Relaxed point defects in MgSi (P21/m)

Each is one defect in a periodic cell, named by the atoms that it adds and removes. Nearby atoms may have rearranged, and its site needn't be the most stable one. Unless it was free, the lattice is the bulk crystal's, which may come from another functional.

P in place of one Mg atom (Mg35PSi36), relaxed in r2SCAN:
72
Lattice="10.3334 0 -0.0224 0 10.8256 0 8.7869 21.6512 12.1534" pbc="T T T"
Mg 9.085 2.625 0.555
Mg 3.75 2.674 0.609
Mg 3.75 9.956 0.609
Mg 9.085 10.004 0.555
Mg 3.812 6.315 0.712
Mg 8.996 6.315 0.682
Si 6.376 9.893 1.538
Si 6.376 13.562 1.538
Si 1.229 6.315 1.58
Si 6.398 6.315 1.552
Si 1.248 9.846 1.603
Si 1.248 13.609 1.603
Si 7.599 11.728 2.441
Si 7.598 4.507 2.509
Si 7.598 8.123 2.509
Si 2.401 11.728 2.451
Si 2.433 8.071 2.619
Si 2.433 15.385 2.619
Mg 4.963 11.728 3.33
Mg 10.152 11.728 3.344
Mg 4.987 8.1 3.381
Mg 10.149 8.119 3.379
Mg 10.149 15.336 3.379
Mg 4.987 15.355 3.381
Mg 7.573 9.931 4.721
Mg 12.704 9.938 4.675
Mg 7.573 13.525 4.721
Mg 12.704 13.518 4.675
Mg 7.59 17.141 4.708
Mg 12.736 17.141 4.739
Si 4.991 9.923 5.568
Si 4.991 13.532 5.568
Si 10.164 13.51 5.621
Si 5.037 17.141 5.579
Si 10.177 17.141 5.587
Si 10.164 20.771 5.621
Si 14.146 11.728 6.514
Si 14.148 15.354 6.504
Si 14.148 18.927 6.504
Si 9.013 15.335 6.581
Si 9.013 18.946 6.581
Si 9.001 22.553 6.653
Mg 11.607 15.335 7.447
Mg 6.438 15.405 7.351
Mg 6.438 18.876 7.351
Mg 11.607 18.946 7.447
Mg 6.42 22.553 7.423
Mg 11.618 22.553 7.479
Mg 14.127 20.706 8.704
Mg 14.127 24.401 8.704
Mg 9.044 17.141 8.785
Mg 14.218 17.141 8.77
Mg 9.035 20.841 9.026
Mg 9.035 24.265 9.026
Si 16.632 20.569 9.436
Si 16.632 24.537 9.436
Si 16.798 27.966 9.627
Si 11.622 20.712 9.682
Si 11.622 24.394 9.682
Si 11.578 27.966 9.654
Si 17.359 22.553 10.368
Si 12.768 22.553 10.54
Si 17.964 18.973 10.592
Si 17.964 26.134 10.592
Si 12.829 26.203 10.612
Si 12.829 29.729 10.612
P 9.046 22.553 11.207
Mg 10.2 26.112 11.503
Mg 15.384 26.185 11.468
Mg 15.384 29.747 11.468
Mg 10.2 29.821 11.503
Mg 15.13 22.553 11.618

P in place of one Si atom (Mg36PSi35), relaxed in r2SCAN:
72
Lattice="10.3334 0 -0.0224 0 10.8256 0 8.7869 21.6512 12.1534" pbc="T T T"
Mg 8.942 2.702 0.676
Mg 3.791 2.758 0.701
Mg 3.792 6.315 0.67
Mg 8.945 6.315 0.676
Mg 3.791 9.872 0.701
Mg 8.942 9.928 0.676
Si 1.185 6.315 1.522
Si 6.349 6.315 1.533
Si 1.186 9.925 1.522
Si 6.344 9.93 1.521
Si 1.186 13.53 1.522
Si 6.344 13.526 1.521
Si 2.376 4.513 2.53
Si 2.376 8.117 2.53
Si 7.551 8.123 2.522
Si 2.393 11.728 2.512
Si 7.548 11.728 2.525
Si 7.551 15.333 2.522
Mg 10.115 11.728 3.342
Mg 4.945 8.117 3.358
Mg 10.109 8.118 3.352
Mg 4.946 11.728 3.356
Mg 4.945 15.339 3.358
Mg 10.109 15.338 3.352
Mg 7.539 9.926 4.712
Mg 12.708 9.929 4.697
Mg 7.539 13.53 4.712
Mg 12.708 13.527 4.697
Mg 7.544 17.141 4.705
Mg 12.704 17.141 4.701
Si 4.987 13.53 5.598
Si 10.158 13.527 5.581
Si 4.995 17.141 5.596
Si 10.154 17.141 5.589
Si 4.987 20.751 5.598
Si 10.158 20.754 5.581
Si 8.947 11.728 6.535
Si 14.127 11.728 6.545
Si 8.967 15.33 6.546
Si 14.129 15.343 6.527
Si 14.129 18.938 6.527
Si 8.967 18.951 6.546
Mg 6.421 15.335 7.427
Mg 11.576 15.361 7.408
Mg 6.421 18.946 7.427
Mg 11.576 18.92 7.408
Mg 6.409 22.553 7.433
Mg 11.566 22.553 7.383
Mg 14.18 20.698 8.734
Mg 14.18 24.409 8.734
Mg 9.018 17.141 8.777
Mg 14.186 17.141 8.782
Mg 9.012 20.779 8.791
Mg 9.012 24.327 8.791
Si 11.594 20.792 9.594
Si 16.721 20.756 9.607
Si 11.594 24.314 9.594
Si 16.721 24.35 9.607
Si 11.576 27.966 9.623
Si 16.753 27.966 9.606
Si 12.789 18.966 10.621
Si 17.934 18.956 10.599
Si 17.921 22.553 10.602
Si 12.789 26.141 10.621
Si 17.934 26.15 10.599
P 12.739 22.553 10.701
Mg 10.178 26.147 11.444
Mg 10.178 29.785 11.444
Mg 10.155 22.553 11.452
Mg 15.31 22.553 11.463
Mg 15.342 26.168 11.477
Mg 15.342 29.764 11.477

Y in place of one Mg atom (Mg35Si36Y), relaxed in r2SCAN:
72
Lattice="10.3334 0 -0.0224 0 10.8256 0 8.7869 21.6512 12.1534" pbc="T T T"
Mg 8.981 2.748 0.612
Mg 8.949 6.315 0.616
Mg 8.981 9.882 0.612
Mg 3.809 2.803 0.713
Mg 3.779 6.315 0.664
Mg 3.809 9.827 0.713
Si 1.171 6.315 1.514
Si 6.359 6.315 1.508
Si 6.378 9.912 1.517
Si 6.378 13.543 1.517
Si 1.199 9.851 1.631
Si 1.199 13.605 1.631
Si 7.571 4.523 2.501
Si 7.571 8.106 2.501
Si 2.4 11.728 2.527
Si 7.563 11.728 2.501
Si 2.403 8.065 2.571
Si 2.403 15.391 2.571
Mg 10.116 11.728 3.346
Mg 4.971 8.102 3.371
Mg 10.109 8.08 3.373
Mg 4.962 11.728 3.363
Mg 4.971 15.354 3.371
Mg 10.109 15.376 3.373
Mg 7.54 9.913 4.704
Mg 12.701 9.9 4.675
Mg 7.54 13.542 4.704
Mg 12.701 13.555 4.675
Mg 7.535 17.141 4.723
Mg 12.7 17.141 4.742
Si 4.991 13.546 5.573
Si 10.15 13.536 5.584
Si 4.975 17.141 5.613
Si 10.142 17.141 5.611
Si 4.991 20.735 5.573
Si 10.15 20.745 5.584
Si 8.969 11.728 6.543
Si 14.135 11.728 6.482
Si 14.11 15.328 6.529
Si 14.11 18.953 6.529
Si 8.958 15.329 6.564
Si 8.958 18.952 6.564
Mg 6.392 15.342 7.429
Mg 11.564 15.328 7.435
Mg 6.392 18.939 7.429
Mg 11.564 18.953 7.435
Mg 6.408 22.553 7.419
Mg 11.585 22.553 7.41
Mg 14.168 20.739 8.741
Mg 14.168 24.368 8.741
Mg 8.986 17.141 8.797
Mg 14.154 17.141 8.752
Mg 8.999 20.769 8.822
Mg 8.999 24.338 8.822
Si 16.697 17.141 9.57
Si 16.692 20.732 9.581
Si 11.594 20.778 9.633
Si 11.594 24.329 9.633
Si 16.692 24.374 9.581
Si 11.547 27.966 9.616
Si 17.907 22.553 10.534
Si 12.767 18.931 10.59
Si 17.929 18.942 10.554
Si 12.844 22.553 10.611
Si 12.767 26.176 10.59
Si 17.929 26.165 10.554
Mg 15.339 26.171 11.415
Mg 15.339 29.761 11.415
Mg 15.362 22.553 11.458
Mg 10.149 26.146 11.458
Mg 10.149 29.786 11.458
Y 10.155 22.553 11.645

Y in place of one Si atom (Mg36Si35Y), relaxed in r2SCAN:
72
Lattice="10.3334 0 -0.0224 0 10.8256 0 8.7869 21.6512 12.1534" pbc="T T T"
Mg 3.834 3.28 0.427
Mg 3.834 9.35 0.427
Mg 3.761 6.315 0.65
Mg 8.842 2.797 0.68
Mg 8.92 6.315 0.722
Mg 8.842 9.833 0.68
Si 1.091 2.811 1.365
Si 1.091 9.819 1.365
Si 1.25 6.315 1.585
Si 6.264 6.315 1.555
Si 6.219 10.005 1.614
Si 6.219 13.45 1.614
Y 3.046 11.728 1.97
Si 7.47 8.138 2.511
Si 7.643 11.728 2.534
Si 7.47 15.317 2.511
Si 2.397 8.229 2.568
Si 2.397 15.226 2.568
Mg 10.334 11.728 3.175
Mg 10.088 8.153 3.325
Mg 10.088 15.302 3.325
Mg 4.913 8.216 3.437
Mg 4.913 15.24 3.437
Mg 5.341 11.728 3.88
Mg 12.686 17.141 4.646
Mg 7.617 9.875 4.741
Mg 7.617 13.58 4.741
Mg 7.534 17.141 4.687
Mg 12.785 10.053 4.758
Mg 12.785 13.402 4.758
Si 10.195 13.523 5.564
Si 4.976 17.141 5.578
Si 10.143 17.141 5.567
Si 10.195 20.758 5.564
Si 5.09 13.55 5.813
Si 5.09 20.731 5.813
Si 8.996 11.728 6.541
Si 8.963 15.331 6.531
Si 14.121 15.343 6.529
Si 8.963 18.95 6.531
Si 14.121 18.938 6.529
Si 14.215 22.553 6.685
Mg 11.562 15.281 7.368
Mg 11.562 19 7.368
Mg 11.598 22.553 7.435
Mg 6.431 15.352 7.463
Mg 6.431 18.929 7.463
Mg 6.506 22.553 7.558
Mg 8.902 17.141 8.707
Mg 14.142 17.141 8.669
Mg 8.997 20.728 8.785
Mg 14.169 20.765 8.833
Mg 14.169 24.341 8.833
Mg 8.997 24.378 8.785
Si 11.45 17.141 9.444
Si 16.635 17.141 9.564
Si 11.562 20.797 9.631
Si 11.562 24.309 9.631
Si 16.724 20.732 9.682
Si 16.724 24.375 9.682
Si 12.73 18.852 10.407
Si 12.73 26.254 10.407
Si 17.863 26.235 10.603
Si 17.863 29.697 10.603
Si 17.883 22.553 10.662
Si 12.692 22.553 10.873
Mg 10.085 26.274 11.38
Mg 10.085 29.658 11.38
Mg 10.085 22.553 11.475
Mg 15.279 26.249 11.485
Mg 15.279 29.683 11.485
Mg 15.277 22.553 11.555

Al in place of one Mg atom (AlMg35Si36), relaxed in r2SCAN:
72
Lattice="10.3334 0 -0.0224 0 10.8256 0 8.7869 21.6512 12.1534" pbc="T T T"
Mg 3.787 2.718 0.664
Mg 8.944 2.711 0.676
Mg 3.812 6.315 0.653
Mg 8.946 6.315 0.683
Mg 3.787 9.912 0.664
Mg 8.944 9.919 0.676
Si 1.192 6.315 1.52
Si 1.181 9.923 1.53
Si 6.346 9.92 1.528
Si 1.181 13.532 1.53
Si 6.346 13.536 1.528
Si 6.361 6.315 1.552
Si 2.386 4.512 2.515
Si 2.386 8.117 2.515
Si 7.556 8.131 2.541
Si 2.378 11.728 2.513
Si 7.548 11.728 2.519
Si 7.556 15.324 2.541
Mg 4.945 8.119 3.37
Mg 10.119 8.123 3.359
Mg 4.939 11.728 3.352
Mg 10.11 11.728 3.36
Mg 4.945 15.336 3.37
Mg 10.119 15.332 3.359
Mg 7.522 9.939 4.734
Mg 12.691 9.926 4.685
Mg 7.522 13.516 4.734
Mg 12.691 13.529 4.685
Mg 7.539 17.141 4.707
Mg 12.705 17.141 4.7
Si 4.941 13.499 5.619
Si 10.18 13.513 5.616
Si 4.997 17.141 5.591
Si 10.151 17.141 5.578
Si 4.941 20.782 5.619
Si 10.18 20.769 5.616
Si 8.97 15.329 6.547
Si 14.128 15.347 6.534
Si 14.128 18.934 6.534
Si 8.97 18.952 6.547
Si 8.958 11.728 6.559
Si 14.04 22.553 6.596
Mg 6.415 15.341 7.428
Mg 11.585 15.376 7.429
Mg 6.415 18.94 7.428
Mg 11.585 18.905 7.429
Mg 6.391 22.553 7.418
Al 11.531 22.553 7.382
Mg 9.016 17.141 8.779
Mg 14.177 17.141 8.786
Mg 14.195 20.747 8.779
Mg 9.01 20.758 8.776
Mg 9.01 24.349 8.776
Mg 14.195 24.36 8.779
Si 11.581 20.821 9.511
Si 11.581 24.286 9.511
Si 16.749 20.75 9.607
Si 16.749 24.356 9.607
Si 11.585 27.966 9.635
Si 16.745 27.966 9.613
Si 17.945 18.946 10.6
Si 12.773 18.983 10.582
Si 12.787 22.553 10.618
Si 17.944 22.553 10.602
Si 12.773 26.124 10.582
Si 17.945 26.16 10.6
Mg 10.191 22.553 11.44
Mg 10.189 26.15 11.445
Mg 10.189 29.783 11.445
Mg 15.347 22.553 11.468
Mg 15.331 26.173 11.469
Mg 15.331 29.759 11.469

Al in place of one Si atom (AlMg36Si35), relaxed in r2SCAN:
72
Lattice="10.3334 0 -0.0224 0 10.8256 0 8.7869 21.6512 12.1534" pbc="T T T"
Mg 8.926 2.765 0.638
Mg 8.926 9.865 0.638
Mg 3.795 2.769 0.652
Mg 3.772 6.315 0.689
Mg 8.954 6.315 0.683
Mg 3.795 9.86 0.652
Si 1.127 2.784 1.49
Si 6.331 6.315 1.538
Si 1.127 9.846 1.49
Si 6.35 9.907 1.532
Si 6.35 13.548 1.532
Si 1.204 6.315 1.584
Al 2.397 11.728 2.399
Si 7.55 4.522 2.52
Si 2.379 8.134 2.537
Si 7.55 8.107 2.52
Si 7.552 11.728 2.489
Si 2.379 15.322 2.537
Mg 10.12 11.728 3.32
Mg 4.939 8.13 3.369
Mg 10.109 8.111 3.36
Mg 4.976 11.728 3.387
Mg 4.939 15.326 3.369
Mg 10.109 15.345 3.36
Mg 7.548 9.923 4.71
Mg 12.71 9.945 4.705
Mg 7.548 13.532 4.71
Mg 12.71 13.51 4.705
Mg 7.537 17.141 4.726
Mg 12.696 17.141 4.7
Si 5.003 13.534 5.611
Si 10.157 13.537 5.575
Si 4.977 17.141 5.589
Si 10.148 17.141 5.599
Si 5.003 20.747 5.611
Si 10.157 20.744 5.575
Si 8.979 11.728 6.545
Si 14.151 11.728 6.547
Si 14.135 15.334 6.541
Si 14.135 18.947 6.541
Si 8.963 15.332 6.56
Si 8.963 18.949 6.56
Mg 6.415 15.333 7.432
Mg 11.58 15.329 7.415
Mg 6.415 18.948 7.432
Mg 11.58 18.952 7.415
Mg 6.431 22.553 7.44
Mg 11.591 22.553 7.418
Mg 8.998 17.141 8.771
Mg 14.159 17.141 8.757
Mg 14.187 20.749 8.772
Mg 9.016 20.754 8.784
Mg 9.016 24.353 8.784
Mg 14.187 24.357 8.772
Si 16.706 17.141 9.58
Si 11.575 20.749 9.633
Si 16.749 20.754 9.628
Si 11.575 24.357 9.633
Si 16.749 24.352 9.628
Si 11.559 27.966 9.615
Si 12.772 18.934 10.6
Si 17.924 18.913 10.579
Si 12.79 22.553 10.591
Si 17.967 22.553 10.61
Si 12.772 26.172 10.6
Si 17.924 26.193 10.579
Mg 10.203 22.553 11.528
Mg 15.348 22.553 11.469
Mg 10.15 26.195 11.472
Mg 15.332 26.19 11.459
Mg 10.15 29.737 11.472
Mg 15.332 29.742 11.459

Ir in place of one Mg atom (IrMg35Si36), relaxed in r2SCAN:
72
Lattice="10.3334 0 -0.0224 0 10.8256 0 8.7869 21.6512 12.1534" pbc="T T T"
Mg 8.955 2.657 0.596
Mg 8.955 9.973 0.596
Mg 3.8 2.686 0.717
Mg 3.738 6.315 0.712
Mg 8.931 6.315 0.714
Mg 3.8 9.944 0.717
Si 1.202 2.729 1.531
Si 1.202 9.901 1.531
Si 1.159 6.315 1.601
Si 6.313 6.315 1.561
Si 6.387 9.994 1.572
Si 6.387 13.461 1.572
Ir 10.199 11.728 2.235
Si 7.53 4.503 2.501
Si 7.53 8.127 2.501
Si 2.381 11.728 2.529
Si 7.8 11.728 2.524
Si 2.368 8.117 2.574
Si 2.368 15.339 2.574
Mg 4.942 8.106 3.407
Mg 10.086 8.224 3.387
Mg 5.01 11.728 3.373
Mg 10.086 15.231 3.387
Mg 4.942 15.35 3.407
Mg 12.674 9.944 4.692
Mg 7.576 9.967 4.701
Mg 7.576 13.489 4.701
Mg 12.674 13.512 4.692
Mg 7.545 17.141 4.722
Mg 12.696 17.141 4.727
Si 4.997 13.529 5.594
Si 10.136 13.554 5.611
Si 4.993 17.141 5.621
Si 10.136 17.141 5.596
Si 10.136 20.727 5.611
Si 4.997 20.752 5.594
Si 8.983 11.728 6.538
Si 14.133 11.728 6.53
Si 14.136 15.331 6.541
Si 14.136 18.95 6.541
Si 8.981 15.355 6.62
Si 8.981 18.926 6.62
Mg 11.586 15.335 7.444
Mg 6.418 15.353 7.431
Mg 6.418 18.928 7.431
Mg 11.586 18.946 7.444
Mg 6.432 22.553 7.424
Mg 11.583 22.553 7.42
Mg 8.998 17.141 8.816
Mg 14.164 17.141 8.781
Mg 9.014 20.741 8.765
Mg 14.154 20.743 8.762
Mg 9.014 24.366 8.765
Mg 14.154 24.364 8.762
Si 11.565 20.744 9.649
Si 16.716 20.713 9.575
Si 11.565 24.363 9.649
Si 16.716 24.393 9.575
Si 16.713 27.966 9.647
Si 11.57 27.966 9.659
Si 17.898 22.553 10.473
Si 17.918 18.946 10.612
Si 12.749 22.553 10.618
Si 12.767 26.159 10.638
Si 17.918 26.16 10.612
Si 12.767 29.773 10.638
Mg 15.331 22.553 11.43
Mg 10.154 26.144 11.515
Mg 15.332 26.146 11.518
Mg 10.154 29.788 11.515
Mg 15.332 29.786 11.518
Mg 10.092 22.553 11.556

Ir in place of one Si atom (IrMg36Si35), relaxed in r2SCAN:
72
Lattice="10.3334 0 -0.0224 0 10.8256 0 8.7869 21.6512 12.1534" pbc="T T T"
Mg 8.948 2.817 0.664
Mg 3.746 6.315 0.682
Mg 8.907 6.315 0.662
Mg 8.948 9.813 0.664
Mg 3.773 2.682 0.79
Mg 3.773 9.948 0.79
Si 1.121 6.315 1.505
Si 6.308 6.315 1.552
Si 11.458 9.824 1.555
Si 6.365 9.895 1.554
Si 6.365 13.561 1.554
Si 11.458 13.631 1.555
Ir 2.282 11.728 2.222
Si 7.539 4.544 2.526
Si 2.357 4.573 2.507
Si 2.357 8.057 2.507
Si 7.539 8.086 2.526
Si 7.545 11.728 2.496
Mg 10.103 8.089 3.345
Mg 4.786 11.728 3.255
Mg 10.155 11.728 3.274
Mg 10.103 15.366 3.345
Mg 4.919 8.109 3.384
Mg 4.919 15.347 3.384
Mg 12.711 10.106 4.425
Mg 12.711 13.35 4.425
Mg 7.536 9.944 4.705
Mg 7.536 13.512 4.705
Mg 12.712 17.141 4.731
Mg 7.531 17.141 4.754
Si 4.982 13.538 5.581
Si 10.179 13.531 5.564
Si 4.983 17.141 5.643
Si 10.151 17.141 5.61
Si 4.982 20.743 5.581
Si 10.179 20.75 5.564
Si 9.002 11.728 6.548
Si 14.154 11.728 6.516
Si 8.986 15.32 6.567
Si 14.145 15.318 6.556
Si 8.986 18.961 6.567
Si 14.145 18.963 6.556
Mg 6.428 15.314 7.442
Mg 11.599 15.32 7.423
Mg 6.428 18.967 7.442
Mg 11.599 18.961 7.423
Mg 6.437 22.553 7.422
Mg 11.619 22.553 7.41
Mg 14.165 17.141 8.747
Mg 9.015 17.141 8.776
Mg 9.035 20.769 8.794
Mg 14.207 20.758 8.759
Mg 9.035 24.338 8.794
Mg 14.207 24.348 8.759
Si 16.702 17.141 9.56
Si 11.584 27.966 9.645
Si 11.588 20.756 9.686
Si 16.775 20.775 9.652
Si 16.775 24.332 9.652
Si 11.588 24.351 9.686
Si 17.921 18.907 10.558
Si 12.833 22.553 10.555
Si 18.012 22.553 10.649
Si 12.778 26.163 10.631
Si 17.921 26.2 10.558
Si 12.778 29.769 10.631
Mg 15.383 22.553 11.503
Mg 10.137 26.158 11.52
Mg 15.339 26.166 11.462
Mg 10.137 29.774 11.52
Mg 15.339 29.766 11.462
Mg 10.241 22.553 11.651

Zn in place of one Mg atom (Mg35Si36Zn), relaxed in r2SCAN:
72
Lattice="10.3334 0 -0.0224 0 10.8256 0 8.7869 21.6512 12.1534" pbc="T T T"
Mg 3.78 2.714 0.676
Mg 8.943 2.709 0.67
Mg 3.79 6.315 0.657
Mg 8.939 6.315 0.669
Mg 3.78 9.915 0.676
Mg 8.943 9.921 0.67
Si 1.182 6.315 1.521
Si 6.341 6.315 1.532
Si 1.175 9.924 1.535
Si 6.343 9.922 1.529
Si 1.175 13.531 1.535
Si 6.343 13.533 1.529
Si 2.378 4.514 2.519
Si 2.378 8.116 2.519
Si 7.541 8.12 2.525
Si 2.367 11.728 2.531
Si 7.545 11.728 2.521
Si 7.541 15.335 2.525
Mg 10.104 8.12 3.344
Mg 10.104 15.335 3.344
Mg 4.936 8.123 3.372
Mg 4.934 11.728 3.359
Mg 10.101 11.728 3.364
Mg 4.936 15.333 3.372
Mg 7.531 9.933 4.724
Mg 12.688 9.919 4.702
Mg 7.531 13.523 4.724
Mg 12.688 13.537 4.702
Mg 7.527 17.141 4.708
Mg 12.698 17.141 4.697
Si 4.951 13.5 5.611
Si 10.161 13.545 5.58
Si 4.986 17.141 5.594
Si 10.137 17.141 5.579
Si 10.161 20.736 5.58
Si 4.951 20.781 5.611
Si 14.134 15.339 6.539
Si 14.134 18.942 6.539
Si 8.962 15.331 6.551
Si 8.962 18.95 6.551
Si 9.055 22.553 6.577
Si 14.057 22.553 6.59
Mg 6.412 15.339 7.432
Mg 11.582 15.347 7.418
Mg 6.412 18.942 7.432
Mg 11.582 18.934 7.418
Mg 6.43 22.553 7.406
Zn 11.628 22.553 7.439
Mg 9.016 17.141 8.778
Mg 14.178 17.141 8.774
Mg 9.025 20.758 8.778
Mg 14.191 20.762 8.776
Mg 9.025 24.349 8.778
Mg 14.191 24.345 8.776
Si 11.586 20.802 9.56
Si 16.75 20.752 9.6
Si 11.586 24.304 9.56
Si 16.75 24.354 9.6
Si 11.582 27.966 9.617
Si 16.744 27.966 9.61
Si 17.945 18.948 10.594
Si 12.773 18.969 10.583
Si 12.788 22.553 10.631
Si 17.948 22.553 10.594
Si 12.773 26.137 10.583
Si 17.945 26.159 10.594
Mg 10.185 26.148 11.449
Mg 10.185 29.785 11.449
Mg 10.185 22.553 11.458
Mg 15.352 22.553 11.464
Mg 15.334 26.163 11.457
Mg 15.334 29.769 11.457

Zn in place of one Si atom (Mg36Si35Zn), relaxed in r2SCAN:
72
Lattice="10.3334 0 -0.0224 0 10.8256 0 8.7869 21.6512 12.1534" pbc="T T T"
Mg 8.942 2.778 0.647
Mg 8.942 9.852 0.647
Mg 3.778 2.742 0.699
Mg 3.764 6.315 0.686
Mg 8.941 6.315 0.676
Mg 3.778 9.888 0.699
Si 1.139 2.779 1.528
Si 6.326 6.315 1.544
Si 1.139 9.851 1.528
Si 6.349 9.91 1.538
Si 6.349 13.546 1.538
Si 1.187 6.315 1.581
Zn 2.389 11.728 2.364
Si 2.371 4.519 2.526
Si 7.544 4.523 2.522
Si 2.371 8.111 2.526
Si 7.544 8.107 2.522
Si 7.55 11.728 2.493
Mg 4.907 11.728 3.348
Mg 10.155 11.728 3.271
Mg 4.933 8.117 3.378
Mg 10.107 8.108 3.36
Mg 4.933 15.338 3.378
Mg 10.107 15.348 3.36
Mg 12.719 9.997 4.598
Mg 12.719 13.458 4.598
Mg 7.549 9.934 4.712
Mg 7.549 13.522 4.712
Mg 7.537 17.141 4.738
Mg 12.695 17.141 4.711
Si 10.171 9.929 5.56
Si 4.998 13.533 5.596
Si 10.171 13.527 5.56
Si 4.977 17.141 5.606
Si 10.146 17.141 5.602
Si 4.998 20.748 5.596
Si 8.987 11.728 6.542
Si 14.144 11.728 6.525
Si 14.134 15.326 6.54
Si 14.134 18.955 6.54
Si 8.974 15.322 6.558
Si 8.974 18.959 6.558
Mg 6.419 15.326 7.429
Mg 11.585 15.324 7.414
Mg 6.419 18.956 7.429
Mg 11.585 18.957 7.414
Mg 6.43 22.553 7.427
Mg 11.597 22.553 7.407
Mg 9.003 17.141 8.772
Mg 14.156 17.141 8.755
Mg 9.018 20.761 8.789
Mg 14.188 20.752 8.77
Mg 9.018 24.345 8.789
Mg 14.188 24.354 8.77
Si 16.702 17.141 9.572
Si 16.751 20.761 9.635
Si 16.751 24.346 9.635
Si 11.563 27.966 9.63
Si 11.574 20.754 9.657
Si 11.574 24.353 9.657
Si 12.772 18.938 10.615
Si 17.921 18.911 10.571
Si 12.8 22.553 10.591
Si 17.979 22.553 10.618
Si 12.772 26.168 10.615
Si 17.921 26.195 10.571
Mg 15.358 22.553 11.477
Mg 10.142 26.183 11.499
Mg 15.334 26.184 11.459
Mg 10.142 29.749 11.499
Mg 15.334 29.748 11.459
Mg 10.209 22.553 11.582

Cr in place of one Mg atom (CrMg35Si36, net moment 4.2 μB), relaxed in r2SCAN:
72
Lattice="10.3334 0 -0.0224 0 10.8256 0 8.7869 21.6512 12.1534" pbc="T T T"
Mg 3.78 6.315 0.646
Mg 3.778 2.712 0.674
Mg 8.941 2.708 0.675
Mg 8.944 6.315 0.674
Mg 3.778 9.918 0.674
Mg 8.941 9.922 0.675
Si 1.182 6.315 1.531
Si 6.34 6.315 1.526
Si 1.177 9.923 1.536
Si 6.346 9.925 1.533
Si 1.177 13.532 1.536
Si 6.346 13.53 1.533
Si 2.377 4.509 2.522
Si 2.377 8.12 2.522
Si 7.544 8.121 2.523
Si 2.375 11.728 2.522
Si 7.545 11.728 2.534
Si 7.544 15.335 2.523
Mg 4.94 8.127 3.369
Mg 10.112 8.138 3.372
Mg 4.939 11.728 3.368
Mg 10.108 11.728 3.369
Mg 4.94 15.329 3.369
Mg 10.112 15.317 3.372
Mg 7.544 9.931 4.736
Mg 12.699 9.948 4.721
Mg 7.544 13.524 4.736
Mg 12.699 13.508 4.721
Mg 7.545 17.141 4.707
Mg 12.706 17.141 4.701
Si 4.97 13.506 5.614
Si 10.178 13.499 5.628
Si 4.998 17.141 5.583
Si 10.157 17.141 5.582
Si 4.97 20.775 5.614
Si 10.178 20.782 5.628
Si 8.979 15.328 6.545
Si 14.144 15.342 6.53
Si 14.144 18.939 6.53
Si 8.979 18.953 6.545
Si 8.978 22.553 6.596
Si 14.053 22.553 6.576
Cr 11.544 22.553 7.326
Mg 6.422 15.334 7.432
Mg 11.597 15.329 7.42
Mg 6.422 18.947 7.432
Mg 11.597 18.952 7.42
Mg 6.393 22.553 7.435
Mg 9.019 17.141 8.77
Mg 14.182 17.141 8.766
Mg 9.019 20.757 8.778
Mg 14.173 20.77 8.75
Mg 9.019 24.349 8.778
Mg 14.173 24.336 8.75
Si 11.581 17.141 9.61
Si 16.738 20.745 9.61
Si 11.579 20.799 9.554
Si 11.579 24.308 9.554
Si 16.738 24.361 9.61
Si 16.747 27.966 9.609
Si 17.945 18.945 10.597
Si 12.764 18.971 10.571
Si 12.78 22.553 10.61
Si 17.943 22.553 10.587
Si 12.764 26.135 10.571
Si 17.945 26.161 10.597
Mg 10.182 22.553 11.457
Mg 15.345 22.553 11.454
Mg 10.184 26.146 11.45
Mg 15.331 26.161 11.45
Mg 10.184 29.787 11.45
Mg 15.331 29.771 11.45

Cr in place of one Si atom (CrMg36Si35, net moment 4.4 μB), relaxed in r2SCAN:
72
Lattice="10.3334 0 -0.0224 0 10.8256 0 8.7869 21.6512 12.1534" pbc="T T T"
Mg 8.911 2.805 0.631
Mg 8.911 9.824 0.631
Mg 3.795 2.84 0.654
Mg 3.757 6.315 0.716
Mg 8.936 6.315 0.694
Mg 3.795 9.79 0.654
Si 1.091 2.794 1.474
Si 1.091 9.835 1.474
Si 6.343 9.91 1.547
Si 6.343 13.546 1.547
Si 1.188 6.315 1.591
Si 6.315 6.315 1.564
Cr 2.431 11.728 2.223
Si 7.538 8.106 2.528
Si 2.373 8.154 2.537
Si 7.558 11.728 2.484
Si 2.373 15.302 2.537
Si 7.538 15.349 2.528
Mg 10.172 11.728 3.256
Mg 4.926 8.149 3.39
Mg 10.106 8.111 3.354
Mg 4.966 11.728 3.412
Mg 4.926 15.307 3.39
Mg 10.106 15.344 3.354
Mg 12.734 10.047 4.619
Mg 12.734 13.408 4.619
Mg 7.555 9.937 4.717
Mg 7.555 13.518 4.717
Mg 7.531 17.141 4.741
Mg 12.694 17.141 4.691
Si 5.021 13.53 5.64
Si 10.174 13.533 5.565
Si 4.97 17.141 5.604
Si 10.146 17.141 5.602
Si 10.174 20.748 5.565
Si 5.021 20.751 5.64
Si 8.998 11.728 6.544
Si 14.135 15.325 6.543
Si 14.135 18.956 6.543
Si 8.971 15.326 6.563
Si 8.971 18.955 6.563
Si 14.175 22.553 6.58
Mg 6.421 15.324 7.434
Mg 11.584 15.319 7.399
Mg 6.421 18.957 7.434
Mg 11.584 18.962 7.399
Mg 11.609 22.553 7.417
Mg 6.458 22.553 7.46
Mg 14.148 17.141 8.738
Mg 8.987 17.141 8.759
Mg 14.199 20.742 8.78
Mg 9.021 20.754 8.791
Mg 9.021 24.352 8.791
Mg 14.199 24.364 8.78
Si 11.55 17.141 9.609
Si 16.68 17.141 9.552
Si 16.762 20.754 9.65
Si 16.762 24.353 9.65
Si 11.579 20.751 9.659
Si 11.579 24.356 9.659
Si 12.766 18.92 10.602
Si 17.904 18.887 10.573
Si 12.798 22.553 10.592
Si 17.979 22.553 10.631
Si 12.766 26.186 10.602
Si 17.904 26.219 10.573
Mg 15.356 22.553 11.488
Mg 10.122 26.216 11.485
Mg 15.325 26.205 11.468
Mg 10.122 29.716 11.485
Mg 15.325 29.727 11.468
Mg 10.213 22.553 11.567
